Computed properties of Mg2AlGa3Te8 (C2)

This crystal was derived from MgGa2Te4 (I-4; itself a constructed crystal) by replacing 25% of the Ga by Al in an ordered pattern.

Structure relaxed by HSE06 in the program VASP. Relaxed separately: r2SCAN (VASP) and the machine-learned potential MACE-MPA-0+D3(BJ).

Computing times, on virtual CPUs of a shared Intel Xeon server
Method | k-points | One run
HSE06 (VASP) | 2×2×2 | not given
r2SCAN (VASP) | 4×4×3 | not given
revTPSS (VASP) | 4×4×3 | not given
TASK (GPAW) | 4×4×3 | 4.6 min on 6 CPUs
B3PW91 (VASP) | 2×2×2 | not given
MACE-MPA-0+D3(BJ) | n/a | under 1 s on 1 CPU
One run is the wall time to compute the 14-atom cell from scratch, at fixed geometry with those k-points, plus any analysis of its bands, orbitals and charges, which differs between methods. Semilocal runs correct the energies, forces and stresses of HSE06 (VASP) for a coarse k-mesh, and a single run's time leaves them out.

Spin-orbit coupling is left out of the properties listed below, though the crystal holds Te. The HSE06 k-mesh is coarse, which can put its gap about 0.05 eV off.

data_Mg2AlGa3Te8
_symmetry_space_group_name_H-M 'C2'
_symmetry_Int_Tables_number 5
_cell_length_a 8.795
_cell_length_b 11.839
_cell_length_c 8.795
_cell_angle_alpha 90
_cell_angle_beta 90.02
_cell_angle_gamma 90
loop_
_atom_site_label
_atom_site_fract_x
_atom_site_fract_y
_atom_site_fract_z
Mg1 0 0.0008 0
Mg2 0 0.4994 0.5
Al1 0 0.5 0
Ga1 0 0.9998 0.5
Ga2 0.2495 0.25 0.7495
Te1 0.2379 0.3656 0.0063
Te2 0.262 0.3643 0.4921
Te3 0.0081 0.1358 0.2623
Te4 0.4941 0.1342 0.2378

Property | HSE06 | r2SCAN | MACE-MPA-0+D3(BJ)
Band gap (eV) | 2.32 | 1.85 | n/a
Formation energy (eV/atom) | −0.634 | −0.625 | −0.459
Volume per atom (Å³) | 32.71 | 32.72 | 31.73
Bulk modulus (GPa) | n/a | n/a | 35

In HSE06 the gap is indirect; the valence edge is mainly Te p; the conduction edge is mainly Ga s and Te p.

At 0 K, MACE-MPA-0+D3(BJ) finds no imaginary vibration at the zone centre.